Relaxed structures: Fm-3m Cu(100) on Fm-3m ScN(100)

8 cells of Cu(100) on 5 of ScN(100), with [010] along [01-3]; the film is strained by −0.3% and −0.3% in the plane and +0.4% along its normal. The learned potential PET-MAD placed the film on the substrate, for up to three pairs of terminations. DFT then relaxed up to 6 Å on each side of the interface, with the rest of the substrate held and the rest of the film rigid, and the same atoms of each slab alone.

The strained slab of Fm-3m Cu(100) alone (Cu56), relaxed in r2SCAN+rVV10:
56
Lattice="3.1844 6.3688 0 -6.3688 3.1844 0 0 0 24" pbc="T T F"
Cu -0.785 1.596 6.644
Cu -3.967 3.188 6.644
Cu -1.579 3.985 6.644
Cu 0.809 4.781 6.644
Cu -4.765 5.577 6.644
Cu -2.377 6.373 6.644
Cu 0.012 7.168 6.645
Cu -3.172 8.761 6.644
Cu -2.376 2.392 8.393
Cu 0.012 3.188 8.393
Cu -5.56 3.984 8.392
Cu -3.172 4.78 8.392
Cu -0.784 5.576 8.392
Cu 1.605 6.372 8.393
Cu -3.968 7.169 8.393
Cu -1.58 7.965 8.392
Cu -0.783 1.596 10.204
Cu -3.968 3.188 10.204
Cu -1.58 3.984 10.204
Cu 0.809 4.78 10.205
Cu -4.764 5.576 10.204
Cu -2.376 6.372 10.204
Cu 0.012 7.169 10.204
Cu -3.171 8.761 10.204
Cu -2.375 2.392 12.001
Cu 0.013 3.188 12.001
Cu -5.56 3.984 12.001
Cu -3.171 4.78 12.001
Cu -0.783 5.576 12.001
Cu 1.605 6.372 12.001
Cu -3.967 7.168 12.001
Cu -1.579 7.964 12.001
Cu -0.783 1.597 13.761
Cu -3.967 3.189 13.761
Cu -1.579 3.985 13.761
Cu 0.809 4.781 13.761
Cu -4.763 5.577 13.761
Cu -2.375 6.374 13.761
Cu 0.013 7.17 13.761
Cu -3.171 8.762 13.761
Cu -2.377 2.391 15.545
Cu 0.012 3.188 15.545
Cu -5.561 3.984 15.545
Cu -3.173 4.78 15.545
Cu -0.784 5.576 15.545
Cu 1.604 6.372 15.545
Cu -3.969 7.168 15.545
Cu -1.581 7.964 15.545
Cu -0.785 1.596 17.269
Cu -3.969 3.188 17.269
Cu -1.581 3.984 17.269
Cu 0.807 4.78 17.269
Cu -4.765 5.576 17.269
Cu -2.377 6.372 17.269
Cu 0.011 7.168 17.269
Cu -3.173 8.761 17.269
